Relaxed crystal structures

Cu3Zn2S5 (P63/mmc), relaxed in r2SCAN:
{"group": "P6_3/mmc", "cell": {"a": 3.785, "c": 29.02}, "sites": [["Cu", "2d", "2/3", "1/3", 0.25], ["S", "2c", "1/3", "2/3", 0.25], ["Zn", "4f", "1/3", "2/3", 0.1648], ["S", "4f", "2/3", "1/3", 0.1393], ["Cu", "4f", "2/3", "1/3", 0.06], ["S", "4e", 0, 0, 0.0362]]}

Cu8Zn9NiS18 (P31m), relaxed in r2SCAN:
{"group": "P31m", "cell": {"a": 6.548, "c": 17.681}, "sites": [["Cu", "1a", 0, 0, 0], ["Cu", "2b", "1/3", "2/3", 0], ["S", "3c", 0.6666, 0, 0.0074], ["Zn", "3c", 0.6669, 0, 0.1452], ["S", "1a", 0, 0, 0.1881], ["S", "2b", "1/3", "2/3", 0.1878], ["Zn", "1a", 0, 0, 0.3237], ["Zn", "2b", "1/3", "2/3", 0.323], ["S", "3c", 0.3339, 0, 0.3654], ["Cu", "3c", 0.3345, 0, 0.4946], ["S", "3c", 0.6687, 0, 0.5346], ["S", "3c", 0.6772, 0, 0.6535], ["Ni", "1a", 0, 0, 0.6961], ["Cu", "2b", "1/3", "2/3", 0.6925], ["S", "1a", 0, 0, 0.8256], ["S", "2b", "1/3", "2/3", 0.8237], ["Zn", "3c", 0.6642, 0, 0.8672]]}

Pb5Zn8S8 (P3m1), relaxed in r2SCAN:
{"group": "P3m1", "cell": {"a": 3.769, "c": 39.23}, "sites": [["S", "1a", 0, 0, 0], ["Zn", "1b", "1/3", "2/3", 0.0206], ["S", "1b", "1/3", "2/3", 0.0803], ["Zn", "1c", "2/3", "1/3", 0.1005], ["S", "1c", "2/3", "1/3", 0.1601], ["Zn", "1a", 0, 0, 0.1803], ["S", "1a", 0, 0, 0.2399], ["Zn", "1b", "1/3", "2/3", 0.2602], ["S", "1b", "1/3", "2/3", 0.3198], ["Zn", "1c", "2/3", "1/3", 0.34], ["S", "1c", "2/3", "1/3", 0.3996], ["Zn", "1a", 0, 0, 0.4199], ["S", "1a", 0, 0, 0.4795], ["Zn", "1b", "1/3", "2/3", 0.4998], ["S", "1b", "1/3", "2/3", 0.5595], ["Zn", "1c", "2/3", "1/3", 0.5801], ["Pb", "1c", "2/3", "1/3", 0.6513], ["Pb", "1a", 0, 0, 0.7132], ["Pb", "1b", "1/3", "2/3", 0.7862], ["Pb", "1c", "2/3", "1/3", 0.8523], ["Pb", "1a", 0, 0, 0.9288]]}

Pb3Zn4S4 (P3m1), relaxed in PBEsol:
{"group": "P3m1", "cell": {"a": 3.732, "c": 20.988}, "sites": [["S", "1a", 0, 0, 0], ["Zn", "1b", "1/3", "2/3", 0.0383], ["S", "1b", "1/3", "2/3", 0.1495], ["Zn", "1c", "2/3", "1/3", 0.187], ["S", "1c", "2/3", "1/3", 0.2982], ["Zn", "1a", 0, 0, 0.3358], ["S", "1a", 0, 0, 0.447], ["Zn", "1b", "1/3", "2/3", 0.4851], ["Pb", "1b", "1/3", "2/3", 0.6166], ["Pb", "1c", "2/3", "1/3", 0.7298], ["Pb", "1a", 0, 0, 0.8674]]}

PtZn4Tl6S4 (P3m1), relaxed in r2SCAN:
{"group": "P3m1", "cell": {"a": 3.755, "c": 29.428}, "sites": [["S", "1a", 0, 0, 0], ["Zn", "1b", "1/3", "2/3", 0.027], ["S", "1b", "1/3", "2/3", 0.1069], ["Zn", "1c", "2/3", "1/3", 0.1335], ["S", "1c", "2/3", "1/3", 0.2136], ["Zn", "1a", 0, 0, 0.2398], ["S", "1a", 0, 0, 0.32], ["Zn", "1b", "1/3", "2/3", 0.3533], ["Pt", "1a", 0, 0, 0.4059], ["Tl", "1b", "1/3", "2/3", 0.4655], ["Tl", "1c", "2/3", "1/3", 0.5508], ["Tl", "1a", 0, 0, 0.6392], ["Tl", "1b", "1/3", "2/3", 0.7254], ["Tl", "1c", "2/3", "1/3", 0.8136], ["Tl", "1a", 0, 0, 0.9045]]}

PbZn2S2 (P3m1), relaxed in PBEsol:
{"group": "P3m1", "cell": {"a": 3.739, "c": 18.437}, "sites": [["S", "1a", 0, 0, 0], ["Zn", "1b", "1/3", "2/3", 0.0432], ["S", "1b", "1/3", "2/3", 0.1704], ["Zn", "1c", "2/3", "1/3", 0.2123], ["S", "1c", "2/3", "1/3", 0.3395], ["Zn", "1a", 0, 0, 0.3815], ["S", "1a", 0, 0, 0.5088], ["Zn", "1b", "1/3", "2/3", 0.5512], ["Pb", "1b", "1/3", "2/3", 0.7025], ["Pb", "1a", 0, 0, 0.8427]]}

Pb3Zn17S17 (P3m1), relaxed in r2SCAN:
{"group": "P3m1", "cell": {"a": 3.8, "c": 61.664}, "sites": [["S", "1a", 0, 0, 0], ["Zn", "1b", "1/3", "2/3", 0.0128], ["S", "1b", "1/3", "2/3", 0.0508], ["Zn", "1c", "2/3", "1/3", 0.0634], ["S", "1c", "2/3", "1/3", 0.1013], ["Zn", "1a", 0, 0, 0.1139], ["S", "1a", 0, 0, 0.1518], ["Zn", "1b", "1/3", "2/3", 0.1645], ["S", "1b", "1/3", "2/3", 0.2024], ["Zn", "1c", "2/3", "1/3", 0.215], ["S", "1c", "2/3", "1/3", 0.2529], ["Zn", "1a", 0, 0, 0.2656], ["S", "1a", 0, 0, 0.3034], ["Zn", "1b", "1/3", "2/3", 0.3161], ["S", "1b", "1/3", "2/3", 0.354], ["Zn", "1c", "2/3", "1/3", 0.3666], ["S", "1c", "2/3", "1/3", 0.4045], ["Zn", "1a", 0, 0, 0.4172], ["S", "1a", 0, 0, 0.4551], ["Zn", "1b", "1/3", "2/3", 0.4677], ["S", "1b", "1/3", "2/3", 0.5056], ["Zn", "1c", "2/3", "1/3", 0.5183], ["S", "1c", "2/3", "1/3", 0.5562], ["Zn", "1a", 0, 0, 0.5688], ["S", "1a", 0, 0, 0.6067], ["Zn", "1b", "1/3", "2/3", 0.6194], ["S", "1b", "1/3", "2/3", 0.6573], ["Zn", "1c", "2/3", "1/3", 0.6699], ["S", "1c", "2/3", "1/3", 0.7078], ["Zn", "1a", 0, 0, 0.7204], ["S", "1a", 0, 0, 0.7583], ["Zn", "1b", "1/3", "2/3", 0.771], ["S", "1b", "1/3", "2/3", 0.8089], ["Zn", "1c", "2/3", "1/3", 0.8218], ["Pb", "1c", "2/3", "1/3", 0.8665], ["Pb", "1b", "1/3", "2/3", 0.9032], ["Pb", "1a", 0, 0, 0.9552]]}

Pb3Zn17S17 (P3m1), relaxed in PBEsol:
{"group": "P3m1", "cell": {"a": 3.773, "c": 61.172}, "sites": [["S", "1a", 0, 0, 0], ["Zn", "1b", "1/3", "2/3", 0.0129], ["S", "1b", "1/3", "2/3", 0.0509], ["Zn", "1c", "2/3", "1/3", 0.0636], ["S", "1c", "2/3", "1/3", 0.1015], ["Zn", "1a", 0, 0, 0.1143], ["S", "1a", 0, 0, 0.1522], ["Zn", "1b", "1/3", "2/3", 0.1649], ["S", "1b", "1/3", "2/3", 0.2029], ["Zn", "1c", "2/3", "1/3", 0.2156], ["S", "1c", "2/3", "1/3", 0.2535], ["Zn", "1a", 0, 0, 0.2663], ["S", "1a", 0, 0, 0.3042], ["Zn", "1b", "1/3", "2/3", 0.3169], ["S", "1b", "1/3", "2/3", 0.3549], ["Zn", "1c", "2/3", "1/3", 0.3676], ["S", "1c", "2/3", "1/3", 0.4055], ["Zn", "1a", 0, 0, 0.4183], ["S", "1a", 0, 0, 0.4562], ["Zn", "1b", "1/3", "2/3", 0.4689], ["S", "1b", "1/3", "2/3", 0.5069], ["Zn", "1c", "2/3", "1/3", 0.5196], ["S", "1c", "2/3", "1/3", 0.5575], ["Zn", "1a", 0, 0, 0.5703], ["S", "1a", 0, 0, 0.6082], ["Zn", "1b", "1/3", "2/3", 0.6209], ["S", "1b", "1/3", "2/3", 0.6589], ["Zn", "1c", "2/3", "1/3", 0.6716], ["S", "1c", "2/3", "1/3", 0.7096], ["Zn", "1a", 0, 0, 0.7223], ["S", "1a", 0, 0, 0.7602], ["Zn", "1b", "1/3", "2/3", 0.773], ["S", "1b", "1/3", "2/3", 0.811], ["Zn", "1c", "2/3", "1/3", 0.8238], ["Pb", "1c", "2/3", "1/3", 0.8687], ["Pb", "1b", "1/3", "2/3", 0.9064], ["Pb", "1a", 0, 0, 0.9549]]}

PbZn17Sn2S17 (P3m1), relaxed in r2SCAN:
{"group": "P3m1", "cell": {"a": 3.795, "c": 61.449}, "sites": [["S", "1a", 0, 0, 0], ["Zn", "1b", "1/3", "2/3", 0.013], ["S", "1b", "1/3", "2/3", 0.051], ["Zn", "1c", "2/3", "1/3", 0.0637], ["S", "1c", "2/3", "1/3", 0.1017], ["Zn", "1a", 0, 0, 0.1145], ["S", "1a", 0, 0, 0.1525], ["Zn", "1b", "1/3", "2/3", 0.1653], ["S", "1b", "1/3", "2/3", 0.2032], ["Zn", "1c", "2/3", "1/3", 0.216], ["S", "1c", "2/3", "1/3", 0.254], ["Zn", "1a", 0, 0, 0.2668], ["S", "1a", 0, 0, 0.3048], ["Zn", "1b", "1/3", "2/3", 0.3176], ["S", "1b", "1/3", "2/3", 0.3555], ["Zn", "1c", "2/3", "1/3", 0.3683], ["S", "1c", "2/3", "1/3", 0.4063], ["Zn", "1a", 0, 0, 0.4191], ["S", "1a", 0, 0, 0.4571], ["Zn", "1b", "1/3", "2/3", 0.4699], ["S", "1b", "1/3", "2/3", 0.5078], ["Zn", "1c", "2/3", "1/3", 0.5206], ["S", "1c", "2/3", "1/3", 0.5586], ["Zn", "1a", 0, 0, 0.5714], ["S", "1a", 0, 0, 0.6094], ["Zn", "1b", "1/3", "2/3", 0.6222], ["S", "1b", "1/3", "2/3", 0.6601], ["Zn", "1c", "2/3", "1/3", 0.6729], ["S", "1c", "2/3", "1/3", 0.7109], ["Zn", "1a", 0, 0, 0.7237], ["S", "1a", 0, 0, 0.7617], ["Zn", "1b", "1/3", "2/3", 0.7744], ["S", "1b", "1/3", "2/3", 0.8124], ["Zn", "1c", "2/3", "1/3", 0.8256], ["Sn", "1c", "2/3", "1/3", 0.8692], ["Sn", "1b", "1/3", "2/3", 0.9028], ["Pb", "1a", 0, 0, 0.9551]]}

PbZn19Sn2S19 (P3m1), relaxed in r2SCAN:
{"group": "P3m1", "cell": {"a": 3.796, "c": 67.692}, "sites": [["S", "1a", 0, 0, 0], ["Zn", "1b", "1/3", "2/3", 0.0118], ["S", "1b", "1/3", "2/3", 0.0463], ["Zn", "1c", "2/3", "1/3", 0.0578], ["S", "1c", "2/3", "1/3", 0.0923], ["Zn", "1a", 0, 0, 0.1039], ["S", "1a", 0, 0, 0.1384], ["Zn", "1b", "1/3", "2/3", 0.15], ["S", "1b", "1/3", "2/3", 0.1845], ["Zn", "1c", "2/3", "1/3", 0.196], ["S", "1c", "2/3", "1/3", 0.2305], ["Zn", "1a", 0, 0, 0.2421], ["S", "1a", 0, 0, 0.2766], ["Zn", "1b", "1/3", "2/3", 0.2882], ["S", "1b", "1/3", "2/3", 0.3227], ["Zn", "1c", "2/3", "1/3", 0.3343], ["S", "1c", "2/3", "1/3", 0.3688], ["Zn", "1a", 0, 0, 0.3804], ["S", "1a", 0, 0, 0.415], ["Zn", "1c", "2/3", "1/3", 0.4266], ["S", "1c", "2/3", "1/3", 0.4612], ["Zn", "1a", 0, 0, 0.4728], ["S", "1a", 0, 0, 0.5073], ["Zn", "1b", "1/3", "2/3", 0.5189], ["S", "1b", "1/3", "2/3", 0.5533], ["Zn", "1c", "2/3", "1/3", 0.5649], ["S", "1c", "2/3", "1/3", 0.5994], ["Zn", "1a", 0, 0, 0.611], ["S", "1a", 0, 0, 0.6455], ["Zn", "1b", "1/3", "2/3", 0.6571], ["S", "1b", "1/3", "2/3", 0.6916], ["Zn", "1c", "2/3", "1/3", 0.7032], ["S", "1c", "2/3", "1/3", 0.7376], ["Zn", "1a", 0, 0, 0.7492], ["S", "1a", 0, 0, 0.7837], ["Zn", "1b", "1/3", "2/3", 0.7953], ["S", "1b", "1/3", "2/3", 0.8298], ["Zn", "1c", "2/3", "1/3", 0.8417], ["Sn", "1c", "2/3", "1/3", 0.8813], ["Sn", "1b", "1/3", "2/3", 0.9118], ["Pb", "1a", 0, 0, 0.9593]]}

Pb3Zn17S17 (P3m1), relaxed in r2SCAN:
{"group": "P3m1", "cell": {"a": 3.8, "c": 122.436}, "sites": [["S", "1a", 0, 0, 0], ["Zn", "1b", "1/3", "2/3", 0.0065], ["S", "1b", "1/3", "2/3", 0.0256], ["Zn", "1c", "2/3", "1/3", 0.0319], ["S", "1c", "2/3", "1/3", 0.051], ["Zn", "1a", 0, 0, 0.0574], ["S", "1a", 0, 0, 0.0765], ["Zn", "1b", "1/3", "2/3", 0.0828], ["S", "1b", "1/3", "2/3", 0.1019], ["Zn", "1c", "2/3", "1/3", 0.1083], ["S", "1c", "2/3", "1/3", 0.1274], ["Zn", "1a", 0, 0, 0.1338], ["S", "1a", 0, 0, 0.1528], ["Zn", "1b", "1/3", "2/3", 0.1592], ["S", "1b", "1/3", "2/3", 0.1783], ["Zn", "1c", "2/3", "1/3", 0.1847], ["S", "1c", "2/3", "1/3", 0.2037], ["Zn", "1a", 0, 0, 0.2101], ["S", "1a", 0, 0, 0.2292], ["Zn", "1b", "1/3", "2/3", 0.2356], ["S", "1b", "1/3", "2/3", 0.2547], ["Zn", "1c", "2/3", "1/3", 0.2611], ["S", "1c", "2/3", "1/3", 0.2801], ["Zn", "1a", 0, 0, 0.2865], ["S", "1a", 0, 0, 0.3056], ["Zn", "1b", "1/3", "2/3", 0.312], ["S", "1b", "1/3", "2/3", 0.331], ["Zn", "1c", "2/3", "1/3", 0.3374], ["S", "1c", "2/3", "1/3", 0.3565], ["Zn", "1a", 0, 0, 0.3629], ["S", "1a", 0, 0, 0.3819], ["Zn", "1b", "1/3", "2/3", 0.3883], ["S", "1b", "1/3", "2/3", 0.4074], ["Zn", "1c", "2/3", "1/3", 0.4138], ["S", "1c", "2/3", "1/3", 0.4329], ["Zn", "1a", 0, 0, 0.4392], ["S", "1a", 0, 0, 0.4583], ["Zn", "1b", "1/3", "2/3", 0.4647], ["S", "1b", "1/3", "2/3", 0.4838], ["Zn", "1c", "2/3", "1/3", 0.4901], ["S", "1c", "2/3", "1/3", 0.5092], ["Zn", "1a", 0, 0, 0.5156], ["S", "1a", 0, 0, 0.5347], ["Zn", "1b", "1/3", "2/3", 0.5411], ["S", "1b", "1/3", "2/3", 0.5601], ["Zn", "1c", "2/3", "1/3", 0.5665], ["S", "1c", "2/3", "1/3", 0.5856], ["Zn", "1a", 0, 0, 0.592], ["S", "1a", 0, 0, 0.611], ["Zn", "1b", "1/3", "2/3", 0.6174], ["S", "1b", "1/3", "2/3", 0.6365], ["Zn", "1c", "2/3", "1/3", 0.6429], ["S", "1c", "2/3", "1/3", 0.662], ["Zn", "1a", 0, 0, 0.6683], ["S", "1a", 0, 0, 0.6874], ["Zn", "1b", "1/3", "2/3", 0.6938], ["S", "1b", "1/3", "2/3", 0.7129], ["Zn", "1c", "2/3", "1/3", 0.7193], ["S", "1c", "2/3", "1/3", 0.7383], ["Zn", "1a", 0, 0, 0.7447], ["S", "1a", 0, 0, 0.7638], ["Zn", "1b", "1/3", "2/3", 0.7702], ["S", "1b", "1/3", "2/3", 0.7893], ["Zn", "1c", "2/3", "1/3", 0.7956], ["S", "1c", "2/3", "1/3", 0.8147], ["Zn", "1a", 0, 0, 0.8211], ["S", "1a", 0, 0, 0.8402], ["Zn", "1b", "1/3", "2/3", 0.8467], ["Pb", "1b", "1/3", "2/3", 0.8694], ["Pb", "1c", "2/3", "1/3", 0.8889], ["Pb", "1a", 0, 0, 0.9113], ["Pb", "1b", "1/3", "2/3", 0.9329], ["Pb", "1c", "2/3", "1/3", 0.9536], ["Pb", "1a", 0, 0, 0.9772]]}
